Relaxed structures from a DFT study of the aqueous cleavage of the Ta-N bond of TaO(OH)2-NHTaO(OH)2 (a cluster model of the oxidised surface of a nitride of Ta) by F⁻; 3 further explicit waters

They can include metastable forms and fragments. Learned potentials proposed many of the starting structures.

The reactants' complex (1 F, 11 H, 1 N, 9 O and 2 Ta atoms, charge -1, singlet), relaxed in B3LYP-D4 in a continuum of water:
24
pbc="F F F"
O -1.909 1.492 0.142
Ta -1.581 0.248 -1.335
O -3.145 0.159 -2.157
O -0.529 -1.246 -2.192
N -1.488 -1.174 0.351
Ta 0.362 -1.043 1.631
O 1.967 -0.201 2.349
O -0.333 1.546 -2.201
O 1.231 -1.454 -0.105
F 2.554 2.176 0.999
O 2.088 1 -1.031
O 0.21 -2.526 2.591
O -0.813 0.401 2.395
H 0.692 -1.579 -0.922
H -0.989 -2.072 -2.405
H -2.292 -1.046 0.973
H 2.25 0.669 1.998
H -0.221 1.496 -3.163
H 1.877 0.082 -0.719
H -1.528 1.314 1.033
H 2.336 1.702 0.096
H 1.253 1.301 -1.475
H -1.549 -2.134 -0.002
H -0.445 0.888 3.148

The products' complex (1 F, 11 H, 1 N, 9 O and 2 Ta atoms, charge -1, singlet), relaxed in B3LYP-D4 in a continuum of water:
24
pbc="F F F"
O -3.351 1.008 1.502
Ta -1.652 0.005 1.541
O -2.192 -0.961 3.158
O -1.501 -1.275 0.305
N -1.145 1.537 -0.138
Ta 2.307 -0.408 -0.906
O 3.225 -1.741 -2.052
O 0.036 0.61 2.224
O 1.153 0.519 -1.902
F 3.984 0.655 -1.139
O -1.257 -0.849 -2.473
O 2.338 0.463 0.918
O 1.207 -1.817 -0.142
H -0.288 1.271 -0.643
H 4.103 -1.555 -2.414
H -0.997 2.481 0.231
H -0.407 -0.365 -2.396
H 0.919 0.567 1.751
H -2.67 -1.803 3.137
H -3.643 1.569 0.77
H 2.926 1.222 1.045
H -1.46 -1.064 -1.538
H -1.878 1.613 -0.849
H 0.242 -1.684 0.011

An intermediate (1 F, 11 H, 1 N, 9 O and 2 Ta atoms, charge -1, singlet), relaxed in B3LYP-D4 in a continuum of water:
24
pbc="F F F"
O -1.758 -1.925 0.339
Ta 0.122 -2.029 -0.262
O 0.121 -3.49 -1.268
O 0.75 -2.562 1.581
N -0.512 -0.352 -1.552
Ta -0.522 1.647 -0.502
O -2.46 1.348 -0.482
O 1.877 -1.206 -0.565
O -0.657 3.494 0.147
F -0.574 2.391 -2.348
O 1.527 -0.309 2.838
O -0.178 0.884 1.199
O 1.458 1.518 -0.844
H -0.874 4.247 -0.421
H 0.139 -3.091 2.116
H -1.431 -0.555 -1.952
H -3.013 0.677 -0.904
H 1.934 -0.223 -0.606
H 0.505 0.513 1.824
H -2.13 -1.097 0.677
H 2.456 -0.141 2.62
H 1.323 -1.2 2.444
H 0.131 -0.287 -2.345
H 1.768 1.748 -1.733

A reactant or product on its own (5 H, 1 N, 6 O and 2 Ta atoms, singlet), relaxed in B3LYP-D4 in a continuum of water:
14
pbc="F F F"
O 1.448 -1.079 -2.802
Ta 0.127 -0.381 -1.878
O -1.469 -1.45 -2.061
O -0.241 1.424 -2.452
N 0.719 -0.368 0.05
Ta -0.038 0.33 1.787
O -1.573 1.06 1.346
O -0.296 -1.123 3.03
O 1.159 1.637 2.548
H -1.533 -2.271 -2.574
H 0.242 1.897 -3.149
H 1.64 -0.805 0.201
H -1.157 -1.457 3.326
H 0.972 2.585 2.629

A reactant or product on its own (4 H, 1 N, 3 O and 1 Ta atoms, singlet), relaxed in B3LYP-D4 in a continuum of water:
9
pbc="F F F"
N -0.344 -0.031 1.416
Ta -0.18 0.021 -0.789
O -1.493 -1.028 -1.397
O -0.551 1.7 -1.261
O 1.513 -0.588 -1.534
H -0.213 -0.978 1.794
H 0.352 0.572 1.874
H -1.268 0.289 1.732
H 2.185 0.043 -1.836

A reactant or product on its own (1 F, 2 H, 3 O and 1 Ta atoms, singlet), relaxed in B3LYP-D4 in a continuum of water:
7
pbc="F F F"
O 1.046 1.439 -0.322
Ta -0.223 0.291 0.043
O -0.429 -0.892 -1.445
O 0.298 -0.736 1.569
F -1.829 1.293 0.359
H 0.033 -0.81 -2.294
H 1.104 -0.586 2.088
